Relaxed surfaces of ThLuSi2 (C2/c)

Miller indices refer to the conventional cell with roughly a = 7.9 Å, b = 8.5 Å, c = 10.6 Å, beta = 90.2°. A slab's termination, or an adsorbate's site, needn't be the most stable one. Unless it was free, the lattice is the bulk crystal's, which may come from another functional.

A (001) slab (4 Lu, 8 Si and 4 Th atoms), relaxed in r2SCAN:
16
Lattice="5.8017 0 0 -0.4399 5.785 0 0 0 23.9783" pbc="T T F"
Th -0.288 4.358 7.821
Lu 2.825 1.494 8.077
Si -0.077 1.492 8.501
Si 2.613 4.352 8.499
Si 4.37 0.016 10.099
Si 1.268 2.911 10.194
Th 1.453 0.007 10.825
Lu 4.187 2.932 10.791
Th 4.383 0.03 13.153
Lu 1.209 2.889 13.187
Si 4.128 2.911 13.785
Si 1.466 0.021 13.88
Si 2.783 1.47 15.479
Si -0.329 4.33 15.477
Lu 2.571 4.328 15.901
Th 5.684 1.464 16.157

A (110) slab (8 Lu, 16 Si and 8 Th atoms), relaxed in r2SCAN with the first 16 atoms held:
32
Lattice="5.8017 0 0 -0.0343 10.6462 0 0 0 25.7504" pbc="T T F"
Si 0.546 3.453 10.683
Lu 3.433 4.162 10.702
Th 0.526 6.492 10.705
Si 3.433 7.157 10.688
Th 4.789 1.164 12.148
Si 1.905 1.916 12.145
Si 4.742 8.771 12.155
Th 1.858 9.522 12.153
Si 3.214 3.53 13.612
Th 0.319 4.194 13.595
Lu 3.214 6.524 13.598
Si 0.3 7.234 13.617
Lu 1.668 1.196 15.047
Si 4.549 1.819 15.046
Si 1.658 8.848 15.039
Lu 4.539 9.47 15.038
Th 0.722 4.166 7.797
Si 0.686 7.202 7.799
Si 3.589 3.42 7.931
Lu 3.588 6.458 8.039
Si 5.056 1.835 9.129
Si 2.131 8.795 9.073
Lu 5.023 9.448 9.344
Lu 2.148 1.198 9.374
Lu 2.978 4.137 16.333
Th 0.058 6.505 16.501
Si 2.986 7.226 16.536
Si 0.098 3.467 16.583
Si 1.554 1.954 17.821
Si 4.404 8.838 17.847
Th 4.423 1.2 17.885
Th 1.5 9.547 17.876

A (22-1) slab (16 Lu, 32 Si and 16 Th atoms), relaxed in r2SCAN:
64
Lattice="5.8017 0 0 -0.5084 22.0448 0 0 0 25.0063" pbc="T T F"
Si 1.315 12.181 7.811
Si -0.271 17.791 7.843
Si 4.468 1.077 7.907
Si 2.903 6.498 7.912
Th 4.228 11.429 7.937
Th 0.01 5.862 7.964
Lu 1.581 0.469 8.284
Lu 2.652 17.093 8.273
Th 1.406 9.174 8.537
Th -0.166 14.776 8.526
Si 0.081 2.934 8.65
Si 4.284 8.427 8.674
Si 2.719 14.015 8.69
Si 1.176 19.573 8.668
Lu 2.971 3.64 8.833
Lu 4.056 20.245 8.819
Si 4.079 12.73 10.54
Si -0.146 7.298 10.552
Lu 1.17 12.125 10.709
Si 1.457 1.845 10.761
Lu 2.76 6.633 10.779
Th -0.372 17.636 10.845
Si 2.539 18.307 10.783
Th 4.362 1.12 10.898
Lu 4.067 9.873 11.276
Lu 2.493 15.391 11.328
Th 5.657 4.403 11.438
Si 1.188 9.234 11.455
Si 5.409 14.672 11.475
Th 0.951 20.949 11.493
Si 2.751 3.776 11.689
Si 3.848 20.243 11.732
Si 2.576 7.996 13.318
Si 0.971 13.574 13.275
Th 3.868 12.867 13.513
Si 5.211 19.144 13.531
Si 4.139 2.537 13.551
Th 5.472 7.369 13.569
Lu 1.261 1.899 13.73
Lu 2.326 18.425 13.678
Th 0.966 10.652 14.109
Lu 2.567 5.139 14.227
Si 3.87 9.926 14.245
Si 2.28 15.509 14.223
Th 5.191 16.18 14.161
Lu 3.649 21.691 14.298
Si 5.473 4.474 14.454
Si 0.74 21.086 14.466
Lu 2.357 8.132 16.174
Lu 0.763 13.571 16.187
Si 1.044 3.344 16.332
Si 3.644 14.244 16.338
Si 2.1 19.801 16.316
Si 5.247 8.838 16.357
Th 3.922 2.598 16.469
Th 4.985 19.041 16.481
Lu 3.747 11.303 16.722
Lu 2.167 16.724 16.733
Th 5.318 5.909 17.043
Th 1.1 0.343 17.069
Si 2.425 5.274 17.095
Si 0.86 10.695 17.099
Si 5.09 16.026 17.163
Si 3.504 21.636 17.195

A (221) slab (16 Lu, 32 Si and 16 Th atoms), relaxed in r2SCAN:
64
Lattice="5.8017 0 0 0.3713 22.0836 0 0 0 25.0192" pbc="T T F"
Si 0.43 15.48 7.814
Si 2.019 21.094 7.802
Si 3.153 4.379 7.916
Si 4.616 9.807 7.92
Th 0.278 5.104 7.968
Th 1.767 10.58 8.029
Lu 4.888 21.701 8.218
Lu 3.333 16.123 8.286
Th 0.501 18.409 8.578
Lu 1.694 1.871 8.728
Si 4.604 2.557 8.651
Si 0.292 8.041 8.688
Th 4.736 12.835 8.655
Si 1.839 13.601 8.7
Si 3.389 19.183 8.676
Lu 3.189 7.345 8.812
Si 0.101 3.749 10.575
Si 1.651 9.325 10.647
Si 3.193 14.739 10.734
Si 4.715 20.251 10.672
Lu 2.993 4.414 10.803
Lu 4.542 9.903 10.834
Th 0.287 15.453 10.819
Th 1.823 21.013 10.789
Th 4.339 1.137 11.399
Th 5.884 6.628 11.397
Lu 1.617 12.161 11.397
Lu 3.156 17.728 11.395
Si 1.45 1.874 11.578
Si 2.992 7.272 11.618
Si 4.518 12.775 11.608
Si 6.055 18.388 11.579
Si 2.775 3.003 13.401
Si 4.318 8.4 13.441
Si 5.886 13.97 13.44
Si 1.62 19.583 13.411
Th 5.686 3.646 13.622
Th 1.429 9.138 13.62
Lu 2.983 14.63 13.624
Lu 4.522 20.197 13.622
Lu 1.226 0.371 14.185
Lu 2.775 5.86 14.216
Th 4.316 11.345 14.23
Th 5.851 16.905 14.2
Si 1.424 12.107 14.347
Si 2.946 17.618 14.285
Si 4.116 0.949 14.372
Si 5.666 6.525 14.444
Lu 2.579 2.929 16.207
Si 5.476 2.234 16.331
Lu 4.073 8.403 16.291
Si 2.75 13.175 16.343
Si 4.3 18.757 16.319
Si 1.164 7.718 16.368
Th 5.637 13.949 16.441
Th 1.403 19.523 16.364
Lu 2.805 16.235 16.733
Lu 1.251 10.657 16.801
Th 4.371 21.778 16.99
Si 1.152 0.467 17.099
Th 5.489 5.17 17.051
Si 2.614 5.895 17.104
Si 4.119 11.264 17.217
Si 5.708 16.878 17.205

A (001) slab (4 Lu, 8 Si and 4 Th atoms), relaxed in RPBE:
16
Lattice="5.8484 0 0 -0.4465 5.8314 0 0 0 24.0217" pbc="T T F"
Th -0.294 4.396 7.832
Lu 2.854 1.509 8.043
Si -0.073 1.505 8.491
Si 2.632 4.395 8.491
Si 4.406 0.016 10.117
Si 1.269 2.932 10.192
Th 1.468 0.007 10.831
Lu 4.21 2.952 10.812
Th 4.411 0.026 13.191
Lu 1.222 2.913 13.21
Si 4.164 2.932 13.83
Si 1.473 0.017 13.905
Si 2.801 1.47 15.531
Si 5.505 4.359 15.53
Lu 2.579 4.355 15.979
Th 5.727 1.468 16.19

A (001) slab with N added as an adsorbate (4 Lu, 1 N, 8 Si and 4 Th atoms), relaxed in RPBE with the first 8 atoms held:
17
Lattice="5.8484 0 0 -0.4465 5.8314 0 0 0 24.0217" pbc="T T F"
Th -0.294 4.396 6.582
Lu 2.854 1.509 6.793
Si -0.073 1.505 7.241
Si 2.632 4.395 7.241
Si 4.406 0.016 8.867
Si 1.269 2.932 8.942
Th 1.468 0.007 9.581
Lu 4.21 2.952 9.562
Th 4.37 0.049 11.919
Lu 1.269 2.889 11.889
Si 4.224 2.978 12.641
Si 0.978 5.811 12.704
Si 2.808 1.513 14.199
Si 5.29 4.508 14.421
Lu 2.372 4.368 14.8
Th -0.103 1.665 15.059
N 0.46 3.73 15.684
